Relaxed structures from a DFT study of Ge on Si's site at the coherent twin boundary on (111) in Si (Fd-3m)

They can include metastable forms, forms that only their symmetry keeps from distorting, and reference structures, such as a clean host or a free molecule. Many lattices were held, and may come from another functional. Learned potentials proposed many of the starting structures, and made any amorphous part.

A periodic cell with the fault and a point defect at one site (1 Ge and 287 Si atoms), relaxed in r2SCAN:
288
Lattice="11.54 -6.6626 0 0 13.3252 0 0 0 37.7229" pbc="T T T"
Si 5.77 -3.331 2.34
Si 9.617 -3.332 2.339
Si 3.846 -0.006 2.331
Si 7.695 -0.001 2.339
Si 1.92 3.333 2.333
Si 5.774 3.333 2.332
Si 9.616 3.331 2.339
Si 0 6.663 2.339
Si 3.846 6.663 2.339
Si 7.692 6.662 2.339
Si 11.539 6.662 2.339
Si 1.923 9.994 2.339
Si 7.694 -4.442 3.124
Si 1.922 -1.11 3.125
Si 5.771 -1.109 3.125
Si 9.618 -1.111 3.125
Si 0 2.22 3.124
Si 3.847 2.22 3.089
Si 7.693 2.219 3.125
Si 1.924 5.552 3.124
Si 5.769 5.552 3.124
Si 9.615 5.552 3.125
Si 0 8.884 3.124
Si 3.847 8.884 3.125
Si 7.693 -4.442 5.48
Si 11.532 -4.442 5.48
Si 5.775 -1.118 5.481
Si 9.618 -1.111 5.48
Ge 3.846 2.221 5.481
Si 7.702 2.22 5.481
Si 1.92 5.559 5.48
Si 5.773 5.559 5.48
Si 9.615 5.552 5.48
Si 0 8.883 5.48
Si 3.847 8.885 5.48
Si 1.919 12.208 5.481
Si 3.847 -2.22 6.266
Si 7.698 -2.225 6.266
Si 1.895 1.094 6.277
Si 5.798 1.094 6.277
Si 9.622 1.109 6.266
Si 0.001 4.441 6.267
Si 7.693 4.442 6.266
Si 11.536 4.439 6.266
Si 3.846 4.475 6.278
Si 1.923 7.778 6.266
Si 5.771 7.777 6.266
Si 9.612 7.771 6.266
Si 7.695 -2.222 8.62
Si 1.918 1.107 8.626
Si 5.774 1.107 8.625
Si 9.618 1.11 8.62
Si 0 4.442 8.62
Si 3.846 4.447 8.626
Si 7.693 4.442 8.619
Si 11.538 4.441 8.62
Si 1.924 7.774 8.62
Si 5.77 7.775 8.62
Si 9.615 7.773 8.62
Si 3.846 11.103 8.619
Si 5.771 -3.33 9.408
Si 9.618 -3.332 9.408
Si 3.847 -0.001 9.407
Si 7.697 -0.002 9.412
Si 1.923 3.331 9.407
Si 5.77 3.331 9.407
Si 9.616 3.331 9.408
Si 0.001 6.663 9.408
Si 3.847 6.667 9.413
Si 7.692 6.663 9.408
Si 11.536 6.66 9.412
Si 1.922 9.995 9.408
Si 5.77 -3.331 11.782
Si 9.617 -3.332 11.782
Si 3.847 0 11.781
Si 7.695 -0.001 11.785
Si 1.924 3.331 11.782
Si 5.77 3.33 11.781
Si 9.616 3.331 11.782
Si 0.001 6.663 11.782
Si 3.847 6.664 11.785
Si 7.693 6.663 11.782
Si 11.538 6.662 11.785
Si 1.923 9.994 11.782
Si 9.615 -5.552 12.571
Si 3.846 -2.221 12.57
Si 7.694 -2.222 12.571
Si 1.923 1.11 12.569
Si 5.77 1.109 12.57
Si 9.618 1.11 12.571
Si 0.001 4.442 12.569
Si 3.847 4.442 12.569
Si 7.693 4.441 12.569
Si 1.923 7.774 12.571
Si 5.77 7.774 12.571
Si -0.001 11.103 12.571
Si 9.616 -5.552 14.924
Si 3.847 -2.221 14.923
Si 7.694 -2.221 14.924
Si 1.924 1.11 14.923
Si 5.77 1.11 14.923
Si 9.617 1.11 14.924
Si 0 4.442 14.923
Si 3.847 4.441 14.923
Si 7.693 4.441 14.923
Si 1.923 7.773 14.924
Si 5.771 7.773 14.924
Si 0 11.104 14.924
Si 7.693 -4.442 15.709
Si 1.923 -1.111 15.707
Si 5.77 -1.111 15.707
Si 9.617 -1.111 15.707
Si 0 2.221 15.707
Si 3.847 2.221 15.707
Si 7.693 2.221 15.707
Si 1.924 5.552 15.707
Si 5.77 5.552 15.707
Si 9.616 5.552 15.707
Si 0 8.883 15.709
Si 3.847 8.884 15.707
Si 7.693 -4.442 18.063
Si 1.923 -1.111 18.062
Si 5.77 -1.111 18.062
Si 9.617 -1.111 18.062
Si 0 2.221 18.062
Si 3.847 2.221 18.062
Si 7.693 2.221 18.062
Si 1.923 5.552 18.062
Si 5.77 5.552 18.062
Si 9.617 5.552 18.062
Si 0 8.883 18.063
Si 3.847 8.884 18.062
Si 5.77 -3.331 18.847
Si 9.617 -3.332 18.847
Si 0 0 18.847
Si 3.847 0 18.847
Si 7.693 0 18.847
Si 1.923 3.331 18.847
Si 5.77 3.331 18.847
Si 9.616 3.331 18.847
Si 0 6.662 18.847
Si 3.847 6.662 18.847
Si 7.693 6.662 18.847
Si 1.923 9.994 18.847
Si 5.77 -3.332 21.203
Si 9.617 -3.332 21.202
Si 0 0 21.202
Si 3.847 0 21.202
Si 7.693 0 21.202
Si 1.923 3.331 21.202
Si 5.77 3.331 21.202
Si 9.616 3.331 21.202
Si 0 6.662 21.202
Si 3.847 6.662 21.202
Si 7.693 6.662 21.202
Si 1.923 9.994 21.203
Si 9.616 -5.553 21.987
Si 3.846 -2.221 21.987
Si 7.693 -2.221 21.987
Si 1.923 1.11 21.987
Si 5.77 1.11 21.987
Si 9.616 1.11 21.987
Si 0 4.441 21.987
Si 3.846 4.441 21.987
Si 7.693 4.441 21.987
Si 1.923 7.773 21.987
Si 5.77 7.773 21.987
Si 0 11.104 21.987
Si 9.616 -5.553 24.342
Si 3.846 -2.221 24.342
Si 7.693 -2.221 24.342
Si 1.923 1.11 24.342
Si 5.77 1.11 24.342
Si 9.616 1.11 24.342
Si 0 4.441 24.342
Si 3.846 4.441 24.342
Si 7.693 4.441 24.342
Si 1.923 7.773 24.342
Si 5.77 7.773 24.342
Si 0 11.104 24.342
Si 7.693 -4.442 25.126
Si 1.923 -1.111 25.126
Si 5.77 -1.111 25.126
Si 9.616 -1.111 25.126
Si 0 2.22 25.126
Si 3.846 2.22 25.126
Si 7.693 2.22 25.126
Si 1.923 5.551 25.126
Si 5.77 5.551 25.126
Si 9.616 5.552 25.126
Si 0 8.883 25.126
Si 3.846 8.883 25.126
Si 7.693 -4.442 27.479
Si 1.923 -1.111 27.479
Si 5.77 -1.111 27.479
Si 9.617 -1.111 27.479
Si 0 2.221 27.479
Si 3.847 2.22 27.479
Si 7.693 2.221 27.479
Si 1.923 5.552 27.479
Si 5.77 5.552 27.479
Si 9.617 5.552 27.479
Si 0 8.883 27.479
Si 3.847 8.883 27.479
Si 5.77 -3.332 28.267
Si 9.616 -3.332 28.267
Si 0 0 28.266
Si 3.846 0 28.267
Si 7.693 0 28.266
Si 1.923 3.331 28.266
Si 5.77 3.331 28.266
Si 9.616 3.331 28.267
Si 0 6.662 28.267
Si 3.846 6.662 28.266
Si 7.693 6.662 28.267
Si 1.923 9.993 28.267
Si 5.77 -3.332 30.641
Si 9.616 -3.332 30.64
Si 0 0 30.64
Si 3.846 -0.001 30.641
Si 7.693 0 30.64
Si 1.923 3.331 30.64
Si 5.77 3.331 30.64
Si 9.617 3.331 30.64
Si -0.001 6.662 30.64
Si 3.846 6.662 30.64
Si 7.693 6.662 30.641
Si 1.923 9.993 30.641
Si 7.693 -4.442 31.429
Si 1.923 -1.111 31.428
Si 5.77 -1.111 31.428
Si 9.616 -1.111 31.428
Si 0 2.22 31.428
Si 3.847 2.221 31.428
Si 7.693 2.221 31.428
Si 1.923 5.552 31.428
Si 5.77 5.552 31.428
Si 9.617 5.552 31.428
Si 0 8.883 31.429
Si 3.847 8.882 31.428
Si 7.693 -4.443 33.782
Si 1.923 -1.111 33.781
Si 5.77 -1.111 33.781
Si 9.615 -1.111 33.781
Si -0.001 2.22 33.781
Si 3.846 2.22 33.781
Si 7.693 2.22 33.781
Si 1.922 5.552 33.781
Si 5.77 5.551 33.781
Si 9.617 5.552 33.781
Si 0 8.883 33.782
Si 3.846 8.882 33.781
Si 9.616 -5.553 34.566
Si 7.693 -2.222 34.566
Si 11.538 -2.221 34.564
Si 1.923 1.11 34.565
Si 5.77 1.11 34.565
Si 9.616 1.11 34.566
Si 3.846 4.441 34.565
Si 7.694 4.442 34.564
Si 1.923 7.772 34.566
Si 5.77 7.772 34.566
Si 0 11.104 34.566
Si 3.846 11.102 34.564
Si 9.616 -5.553 36.921
Si 7.693 -2.221 36.921
Si 11.538 -2.22 36.918
Si 1.922 1.109 36.92
Si 5.77 1.109 36.92
Si 9.616 1.11 36.921
Si 3.846 4.441 36.92
Si 7.695 4.442 36.918
Si 1.923 7.773 36.921
Si 5.77 7.772 36.922
Si 0 11.104 36.921
Si 3.847 11.101 36.918
Si 5.77 -3.332 37.707
Si 9.616 -3.332 37.706
Si -0.001 -0.001 37.706
Si 3.846 -0.004 37.701
Si 7.693 -0.001 37.706
Si 1.92 3.332 37.701
Si 5.772 3.332 37.701
Si 9.617 3.331 37.706
Si 0 6.662 37.706
Si 3.846 6.662 37.706
Si 7.693 6.662 37.706
Si 1.923 9.994 37.706

A periodic cell with the fault and a point defect at one site (1 Ge and 287 Si atoms), relaxed in r2SCAN:
288
Lattice="11.54 -6.6626 0 0 13.3252 0 0 0 37.7229" pbc="T T T"
Si 9.611 -3.33 2.339
Si 0.001 0.001 2.339
Si 3.846 -0.033 2.328
Si 7.693 0 2.339
Si 11.536 0.003 2.339
Si 1.895 3.348 2.328
Si 5.799 3.348 2.328
Si 9.621 3.333 2.339
Si 3.847 6.662 2.339
Si 7.697 6.666 2.339
Si 1.922 9.988 2.339
Si 5.771 9.989 2.339
Si 7.693 -4.442 3.125
Si 11.532 -4.441 3.125
Si 5.773 -1.118 3.124
Si 9.616 -1.11 3.125
Ge 3.848 2.221 3.125
Si 7.702 2.222 3.125
Si 1.919 5.558 3.125
Si 5.775 5.559 3.125
Si 9.618 5.553 3.125
Si 0 8.883 3.125
Si 3.847 8.882 3.125
Si 1.92 12.207 3.125
Si 7.693 -4.442 5.481
Si 1.924 -1.111 5.481
Si 5.769 -1.111 5.481
Si 9.616 -1.11 5.481
Si 0 2.222 5.481
Si 3.847 2.221 5.516
Si 7.693 2.222 5.481
Si 1.922 5.552 5.481
Si 5.771 5.552 5.481
Si 9.617 5.552 5.481
Si 0 8.883 5.481
Si 3.847 8.883 5.481
Si 9.617 -5.552 6.266
Si 3.847 -2.222 6.266
Si 7.693 -2.221 6.266
Si 1.919 1.108 6.273
Si 5.774 1.108 6.273
Si 9.616 1.111 6.266
Si -0.001 4.442 6.266
Si 3.847 4.446 6.272
Si 7.694 4.442 6.266
Si 1.924 7.773 6.266
Si 5.77 7.773 6.266
Si 0 11.105 6.266
Si 9.616 -5.553 8.619
Si 3.846 -2.222 8.619
Si 7.694 -2.221 8.62
Si 1.92 1.108 8.625
Si 5.772 1.108 8.625
Si 9.616 1.11 8.62
Si 0 4.442 8.62
Si 3.846 4.445 8.625
Si 7.692 4.441 8.62
Si 11.539 4.441 8.619
Si 1.923 7.773 8.619
Si 5.77 7.773 8.62
Si 5.77 -3.331 9.407
Si 9.617 -3.332 9.408
Si 3.846 -0.001 9.408
Si 7.695 -0.002 9.411
Si 1.923 3.331 9.409
Si 5.77 3.331 9.408
Si 9.616 3.331 9.407
Si 0 6.663 9.407
Si 3.847 6.665 9.411
Si 7.693 6.662 9.407
Si 11.537 6.661 9.411
Si 1.923 9.994 9.407
Si 5.77 -3.331 11.781
Si 9.616 -3.332 11.782
Si 3.846 -0.001 11.782
Si 7.694 -0.001 11.784
Si 1.923 3.331 11.782
Si 5.769 3.331 11.782
Si 9.616 3.331 11.782
Si 0 6.662 11.782
Si 3.846 6.664 11.784
Si 7.693 6.662 11.781
Si 11.538 6.662 11.784
Si 1.922 9.994 11.781
Si 9.615 -5.552 12.57
Si 7.693 -2.222 12.57
Si 1.922 1.11 12.57
Si 5.769 1.11 12.57
Si 9.616 1.11 12.57
Si -0.001 4.442 12.57
Si 3.846 4.442 12.57
Si 7.692 4.442 12.569
Si 11.539 4.441 12.57
Si 1.922 7.773 12.57
Si 5.77 7.773 12.57
Si 3.846 11.103 12.57
Si 9.616 -5.552 14.923
Si 3.846 -2.221 14.923
Si 7.693 -2.221 14.923
Si 1.923 1.11 14.923
Si 5.77 1.11 14.923
Si 9.617 1.11 14.923
Si 0 4.442 14.923
Si 3.846 4.441 14.923
Si 7.693 4.442 14.923
Si 1.923 7.773 14.923
Si 5.77 7.773 14.923
Si 0 11.104 14.923
Si 7.693 -4.442 15.708
Si 1.923 -1.111 15.707
Si 5.769 -1.111 15.707
Si 9.616 -1.111 15.707
Si -0.001 2.221 15.707
Si 3.846 2.221 15.707
Si 7.693 2.221 15.707
Si 1.923 5.552 15.707
Si 5.77 5.552 15.707
Si 9.616 5.552 15.707
Si -0.001 8.883 15.708
Si 3.846 8.883 15.707
Si 7.693 -4.442 18.063
Si 1.923 -1.111 18.062
Si 5.77 -1.111 18.062
Si 9.617 -1.111 18.062
Si 0 2.221 18.062
Si 3.847 2.221 18.062
Si 7.693 2.221 18.062
Si 1.923 5.552 18.062
Si 5.77 5.552 18.062
Si 9.617 5.552 18.062
Si 0 8.883 18.063
Si 3.847 8.883 18.062
Si 5.77 -3.332 18.847
Si 9.616 -3.332 18.847
Si 0 0 18.847
Si 3.846 0 18.847
Si 7.693 0 18.847
Si 1.923 3.331 18.847
Si 5.77 3.331 18.847
Si 9.616 3.331 18.847
Si 0 6.662 18.847
Si 3.846 6.662 18.847
Si 7.693 6.662 18.847
Si 1.923 9.994 18.847
Si 5.77 -3.332 21.202
Si 9.617 -3.332 21.202
Si 0 0 21.202
Si 3.847 0 21.202
Si 7.693 0 21.202
Si 1.923 3.331 21.202
Si 5.77 3.331 21.202
Si 9.617 3.331 21.202
Si 0 6.662 21.202
Si 3.847 6.662 21.202
Si 7.693 6.662 21.202
Si 1.923 9.994 21.202
Si 9.617 -5.553 21.987
Si 3.847 -2.221 21.987
Si 7.693 -2.221 21.987
Si 1.923 1.11 21.986
Si 5.77 1.11 21.986
Si 9.616 1.11 21.986
Si 0 4.441 21.987
Si 3.847 4.441 21.986
Si 7.693 4.441 21.986
Si 1.923 7.773 21.987
Si 5.77 7.773 21.987
Si 0 11.104 21.986
Si 9.617 -5.552 24.341
Si 3.847 -2.221 24.341
Si 7.694 -2.221 24.342
Si 1.924 1.11 24.341
Si 5.77 1.11 24.341
Si 9.617 1.11 24.341
Si 0 4.442 24.341
Si 3.847 4.441 24.341
Si 7.694 4.442 24.341
Si 1.924 7.773 24.342
Si 5.77 7.773 24.342
Si 0 11.104 24.341
Si 7.693 -4.442 25.126
Si 1.923 -1.111 25.125
Si 5.77 -1.111 25.125
Si 9.617 -1.111 25.126
Si 0 2.221 25.125
Si 3.847 2.221 25.125
Si 7.693 2.221 25.125
Si 1.923 5.552 25.126
Si 5.77 5.552 25.125
Si 9.617 5.552 25.125
Si 0 8.883 25.126
Si 3.847 8.883 25.126
Si 7.694 -4.442 27.479
Si 1.924 -1.111 27.478
Si 5.77 -1.111 27.478
Si 9.617 -1.11 27.479
Si 0.001 2.221 27.479
Si 3.847 2.221 27.479
Si 7.694 2.221 27.478
Si 1.924 5.552 27.479
Si 5.771 5.552 27.478
Si 9.617 5.552 27.479
Si 0.001 8.883 27.479
Si 3.847 8.883 27.479
Si 5.77 -3.331 28.266
Si 9.617 -3.331 28.266
Si 0.001 0 28.266
Si 3.847 0 28.266
Si 7.693 0 28.266
Si 1.924 3.331 28.266
Si 5.77 3.331 28.266
Si 9.617 3.331 28.266
Si 0 6.662 28.266
Si 3.847 6.662 28.266
Si 7.694 6.662 28.266
Si 1.924 9.994 28.266
Si 5.77 -3.332 30.64
Si 9.617 -3.331 30.64
Si 0.001 0 30.639
Si 3.847 0 30.64
Si 7.693 0 30.639
Si 1.924 3.331 30.64
Si 5.77 3.331 30.64
Si 9.617 3.331 30.64
Si 0 6.662 30.64
Si 3.847 6.662 30.639
Si 7.694 6.663 30.64
Si 1.924 9.994 30.64
Si 7.694 -4.442 31.428
Si 1.924 -1.11 31.428
Si 5.771 -1.11 31.428
Si 9.616 -1.11 31.427
Si 0 2.221 31.428
Si 3.847 2.221 31.428
Si 7.694 2.221 31.428
Si 1.924 5.552 31.428
Si 5.771 5.552 31.428
Si 9.618 5.553 31.427
Si 0.001 8.883 31.428
Si 3.847 8.882 31.427
Si 7.693 -4.442 33.781
Si 1.923 -1.111 33.781
Si 5.77 -1.111 33.781
Si 9.615 -1.109 33.78
Si 0 2.221 33.781
Si 3.847 2.221 33.782
Si 7.693 2.221 33.781
Si 1.923 5.552 33.781
Si 5.77 5.552 33.781
Si 9.618 5.553 33.779
Si 0 8.883 33.781
Si 3.847 8.882 33.78
Si 9.617 -5.552 34.565
Si 7.693 -2.221 34.565
Si 11.538 -2.22 34.562
Si 1.923 1.11 34.566
Si 5.77 1.11 34.566
Si 9.617 1.111 34.566
Si 3.847 4.441 34.566
Si 7.696 4.443 34.562
Si 1.923 7.773 34.565
Si 5.77 7.773 34.566
Si 0 11.104 34.565
Si 3.847 11.102 34.563
Si 9.617 -5.551 36.921
Si 7.693 -2.221 36.921
Si 11.537 -2.219 36.916
Si 1.922 1.11 36.922
Si 5.77 1.11 36.921
Si 9.616 1.111 36.921
Si 3.846 4.442 36.922
Si 7.696 4.444 36.916
Si 1.923 7.773 36.921
Si 5.77 7.773 36.921
Si 0 11.104 36.921
Si 3.847 11.1 36.916
Si 5.77 -3.332 37.706
Si 9.616 -3.331 37.706
Si -0.001 0 37.706
Si 3.847 -0.005 37.7
Si 7.693 0 37.706
Si 1.919 3.334 37.7
Si 5.774 3.334 37.7
Si 9.617 3.332 37.706
Si -0.001 6.663 37.706
Si 3.847 6.663 37.706
Si 7.694 6.663 37.706
Si 1.923 9.993 37.706

A periodic cell with the fault and a point defect at one site (1 Ge and 287 Si atoms), relaxed in r2SCAN:
288
Lattice="11.54 -6.6626 0 0 13.3252 0 0 0 37.7229" pbc="T T T"
Si 5.77 -3.332 2.34
Si 9.616 -3.333 2.34
Si 3.847 0 2.34
Si 7.694 -0.001 2.341
Si 1.924 3.329 2.34
Si 5.771 3.33 2.34
Si 9.618 3.329 2.341
Si 0.001 6.661 2.341
Si 3.847 6.661 2.341
Si 7.694 6.662 2.341
Si 1.924 9.992 2.341
Si 0.001 -0.001 2.378
Si 7.694 -4.443 3.126
Si 1.928 -1.114 3.133
Si 5.77 -1.111 3.126
Si 9.618 -1.112 3.126
Si 0 2.225 3.134
Si 3.848 2.22 3.126
Si 7.694 2.22 3.126
Si 9.613 5.548 3.133
Si 1.924 5.55 3.126
Si 5.771 5.551 3.126
Si 0.001 8.882 3.126
Si 3.848 8.882 3.126
Si 5.77 -1.113 5.482
Si 9.617 -1.112 5.481
Si 0 2.222 5.487
Si 3.847 2.219 5.481
Si 7.693 2.218 5.482
Si 5.77 5.55 5.481
Si 9.614 5.548 5.487
Si 1.924 5.55 5.482
Si 0.001 8.881 5.481
Si 3.848 8.882 5.482
Si 7.694 8.882 5.482
Si 1.927 12.211 5.487
Si 7.694 -2.222 6.266
Si 1.924 1.109 6.267
Si 5.77 1.108 6.266
Si 9.617 1.109 6.266
Si 0.001 4.443 6.269
Si 3.847 4.44 6.266
Si 7.692 4.438 6.269
Si 1.925 7.771 6.266
Si 5.771 7.771 6.266
Si 9.617 7.771 6.267
Si 0.001 11.102 6.267
Si 3.849 11.101 6.269
Si 7.693 -2.223 8.619
Si 1.924 1.109 8.62
Si 5.77 1.108 8.62
Si 9.617 1.108 8.619
Si 0 4.441 8.622
Si 3.847 4.44 8.619
Si 7.692 4.439 8.621
Si 1.924 7.771 8.619
Si 5.77 7.771 8.62
Si 9.616 7.772 8.62
Si 0 11.102 8.62
Si 3.848 11.102 8.622
Si 9.617 -3.333 9.408
Si 3.847 -0.002 9.408
Si 7.693 -0.002 9.407
Si 1.924 3.33 9.408
Si 5.769 3.329 9.408
Si 9.617 3.329 9.407
Si 0 6.662 9.408
Si 3.847 6.661 9.407
Si 7.694 6.66 9.408
Si 1.924 9.992 9.408
Si 5.771 9.991 9.409
Si 0 13.323 9.407
Si 5.771 -3.333 11.782
Si 9.617 -3.332 11.782
Si 3.847 -0.001 11.782
Si 7.693 -0.001 11.781
Si 1.923 3.33 11.782
Si 5.769 3.33 11.782
Si 9.617 3.33 11.781
Si 0 6.662 11.782
Si 3.847 6.661 11.781
Si 7.693 6.661 11.781
Si 1.923 9.992 11.781
Si 0 13.324 11.781
Si 7.693 -2.222 12.57
Si 1.923 1.109 12.569
Si 5.77 1.109 12.569
Si 9.616 1.109 12.569
Si 0 4.441 12.569
Si 3.846 4.44 12.569
Si 7.693 4.44 12.569
Si 1.923 7.772 12.569
Si 5.77 7.771 12.569
Si 9.617 7.772 12.569
Si 0 11.103 12.569
Si 3.847 11.103 12.569
Si 9.617 -5.553 14.922
Si 3.847 -2.221 14.922
Si 7.693 -2.221 14.923
Si 1.923 1.11 14.922
Si 5.77 1.11 14.923
Si 9.617 1.11 14.922
Si 0 4.441 14.923
Si 3.847 4.441 14.922
Si 7.693 4.441 14.922
Si 1.924 7.773 14.922
Si 5.77 7.772 14.923
Si 0 11.104 14.922
Si 7.693 -4.442 15.706
Si 1.923 -1.111 15.706
Si 5.77 -1.111 15.707
Si 9.617 -1.111 15.707
Si 0 2.22 15.706
Si 3.846 2.22 15.706
Si 7.693 2.22 15.706
Si 1.923 5.552 15.707
Si 5.77 5.552 15.706
Si 9.617 5.552 15.706
Si 0 8.883 15.706
Si 3.847 8.883 15.707
Si 7.693 -4.441 18.061
Si 1.923 -1.11 18.061
Si 5.77 -1.11 18.062
Si 9.617 -1.11 18.062
Si 0 2.221 18.061
Si 3.847 2.221 18.061
Si 7.693 2.221 18.061
Si 1.923 5.553 18.062
Si 5.77 5.553 18.061
Si 9.617 5.553 18.061
Si 0 8.884 18.061
Si 3.847 8.884 18.061
Si 5.77 -3.331 18.846
Si 9.617 -3.331 18.846
Si 0 0 18.846
Si 3.846 0 18.846
Si 7.693 0 18.846
Si 1.923 3.332 18.846
Si 5.77 3.332 18.846
Si 9.617 3.332 18.846
Si 0 6.663 18.846
Si 3.847 6.663 18.846
Si 7.693 6.663 18.846
Si 1.923 9.994 18.846
Si 5.77 -3.33 21.201
Si 9.617 -3.33 21.201
Si 0 0.001 21.201
Si 3.847 0.001 21.201
Si 7.693 0.001 21.201
Si 1.923 3.333 21.201
Si 5.77 3.333 21.201
Si 9.617 3.333 21.201
Si 0 6.664 21.201
Si 3.847 6.664 21.201
Si 7.693 6.664 21.201
Si 1.923 9.995 21.201
Si 9.617 -5.551 21.986
Si 3.846 -2.22 21.986
Si 7.693 -2.22 21.986
Si 1.923 1.112 21.986
Si 5.77 1.112 21.986
Si 9.617 1.112 21.986
Si 0 4.443 21.986
Si 3.847 4.443 21.986
Si 7.693 4.443 21.986
Si 1.923 7.774 21.986
Si 5.77 7.774 21.986
Si 0 11.106 21.986
Si 9.617 -5.55 24.341
Si 3.847 -2.219 24.341
Si 7.693 -2.219 24.341
Si 1.923 1.112 24.341
Si 5.77 1.112 24.341
Si 9.617 1.112 24.341
Si 0 4.444 24.341
Si 3.847 4.444 24.341
Si 7.694 4.444 24.341
Si 1.923 7.775 24.341
Si 5.77 7.775 24.341
Si 0 11.106 24.341
Si 7.693 -4.44 25.125
Si 1.923 -1.109 25.125
Si 5.77 -1.108 25.125
Si 9.617 -1.109 25.125
Si 0 2.223 25.125
Si 3.847 2.223 25.125
Si 7.693 2.223 25.125
Si 1.924 5.554 25.125
Si 5.77 5.554 25.125
Si 9.617 5.554 25.125
Si 0 8.885 25.125
Si 3.847 8.885 25.125
Si 7.694 -4.439 27.479
Si 1.924 -1.108 27.478
Si 5.77 -1.108 27.478
Si 9.617 -1.108 27.478
Si 0 2.223 27.478
Si 3.847 2.223 27.478
Si 7.694 2.223 27.478
Si 1.924 5.554 27.478
Si 5.771 5.555 27.478
Si 9.617 5.554 27.478
Si 0 8.886 27.478
Si 3.847 8.886 27.478
Si 5.77 -3.329 28.265
Si 9.617 -3.329 28.266
Si 0 0.002 28.267
Si 3.847 0.002 28.266
Si 7.693 0.002 28.266
Si 1.923 3.334 28.266
Si 5.771 3.334 28.265
Si 9.617 3.334 28.266
Si 0 6.664 28.265
Si 3.847 6.665 28.266
Si 7.694 6.665 28.266
Si 1.924 9.996 28.266
Si 5.769 -3.328 30.638
Si 9.617 -3.329 30.64
Si 0 0.002 30.641
Si 3.847 0.003 30.64
Si 7.693 0.002 30.64
Si 1.924 3.334 30.64
Si 5.771 3.334 30.638
Si 9.617 3.333 30.64
Si 0 6.663 30.638
Si 3.847 6.665 30.64
Si 7.694 6.665 30.64
Si 1.924 9.996 30.64
Si 7.692 -4.438 31.425
Si 1.924 -1.108 31.428
Si 5.77 -1.108 31.428
Si 9.617 -1.108 31.428
Si 0 2.223 31.429
Si 3.849 2.224 31.425
Si 7.694 2.224 31.428
Si 1.924 5.554 31.428
Si 5.771 5.555 31.428
Si 9.617 5.554 31.429
Si 0.001 8.884 31.425
Si 3.847 8.886 31.428
Si 7.69 -4.438 33.776
Si 1.924 -1.109 33.782
Si 5.77 -1.108 33.781
Si 9.616 -1.109 33.781
Si 0 2.223 33.783
Si 3.85 2.224 33.777
Si 7.694 2.222 33.781
Si 1.924 5.553 33.781
Si 5.77 5.554 33.781
Si 9.616 5.554 33.783
Si 0.001 8.881 33.777
Si 3.847 8.885 33.781
Si 9.612 -5.548 34.561
Si 3.847 -2.22 34.566
Si 7.693 -2.219 34.566
Si 1.928 1.114 34.561
Si 5.771 1.112 34.566
Si 9.617 1.112 34.566
Si 0 4.444 34.566
Si 3.848 4.444 34.566
Si 7.693 4.443 34.566
Si 1.924 7.774 34.566
Si 5.77 7.775 34.566
Si 0.001 11.1 34.56
Si 9.59 -5.536 36.911
Si 3.847 -2.221 36.922
Si 7.69 -2.217 36.921
Si 1.952 1.127 36.911
Si 5.775 1.112 36.922
Si 9.616 1.105 36.921
Si 0 4.442 36.921
Si 3.851 4.445 36.922
Si 7.695 4.442 36.922
Si 1.925 7.768 36.922
Si 5.765 7.775 36.922
Si 0 11.071 36.91
Si 5.77 -3.33 37.708
Si 9.613 -3.325 37.707
Ge 0.002 -0.001 37.71
Si 3.855 0 37.707
Si 7.694 0 37.708
Si 1.928 3.339 37.707
Si 5.772 3.332 37.707
Si 9.614 3.323 37.708
Si 0.001 6.662 37.708
Si 3.847 6.663 37.708
Si 7.686 6.664 37.707
Si 1.927 9.987 37.708
